Relaxed crystal structures

ErCu3Ni4O12 (Im-3), relaxed in r2SCAN:
{"group": "Im-3", "cell": {"a": 7.14}, "sites": [["Er", "2a", 0, 0, 0], ["Cu", "6b", 0, 0.5, 0.5], ["Ni", "8c", 0.25, 0.25, 0.25], ["O", "24g", 0, 0.171, 0.3042]]}

CuNi2O4 (I41/amd), relaxed in HSE06:
{"group": "I4_1/amd", "origin": 2, "cell": {"a": 5.696, "c": 8.351}, "sites": [["Cu", "4a", 0, 0.75, 0.125], ["Ni", "8d", 0, 0, 0.5], ["O", "16h", 0, 0.4641, 0.2506]]}

Cu2NiMn3O8 (R-3m), relaxed in r2SCAN:
{"group": "R-3m", "cell": {"a": 5.792, "c": 14.433}, "sites": [["Cu", "6c", 0, 0, 0.3753], ["Ni", "3a", 0, 0, 0], ["Mn", "9d", 0.5, 0, 0.5], ["O", "6c", 0, 0, 0.2384], ["O", "18h", 0.151, 0.849, 0.0941]]}

Cu2NiMn3O8 (P4332), relaxed in r2SCAN:
{"group": "P4_332", "cell": {"a": 8.235}, "sites": [["Cu", "8c", 0.0057, 0.0057, 0.0057], ["Ni", "4b", 0.625, 0.625, 0.625], ["Mn", "12d", 0.125, 0.3786, 0.8714], ["O", "8c", 0.3849, 0.3849, 0.3849], ["O", "24e", 0.1486, 0.8574, 0.1273]]}
